Relaxed surfaces of NiMn2GeO6 (R3)

Miller indices refer to the conventional cell with roughly a = 5.0 Å, c = 13.9 Å. A slab's termination, or an adsorbate's site, needn't be the most stable one. Unless it was free, the lattice is the bulk crystal's, which may come from another functional.

A (0001) slab (3 Ge, 6 Mn, 3 Ni and 18 O atoms, net moment 18 μB), relaxed in r2SCAN+U with the first 10 atoms held:
30
Lattice="4.9839 0 0 -2.492 4.3162 0 0 0 27.5107" pbc="T T F"
Ni 0 2.877 11.785
O 1.521 0.077 12.712
O 4.157 1.278 12.712
O 1.799 2.961 12.712
Mn 2.492 1.439 13.641
Ge 0 0 13.913
O 3.378 0.212 14.846
O 0.986 1.285 14.846
O 3.112 2.82 14.846
Mn 0 2.877 15.725
Ni 0 0 7.591
O 1.812 0.035 8.071
O 4.047 1.552 8.071
O 1.616 2.729 8.071
Mn 0 2.877 9.032
Ge 2.492 1.439 9.165
O 0.896 1.639 10.18
O -1.52 2.72 10.18
O 0.624 4.273 10.18
Mn 0 0 11.087
Ni 2.492 1.439 16.428
O -0.71 1.503 17.376
O 1.545 2.95 17.376
O -0.836 4.179 17.376
Mn 0 0 18.377
Ge 0 2.877 18.528
O 0.575 1.422 19.508
O -1.548 3.107 19.508
O 0.973 4.103 19.508
Mn 2.492 1.439 19.913
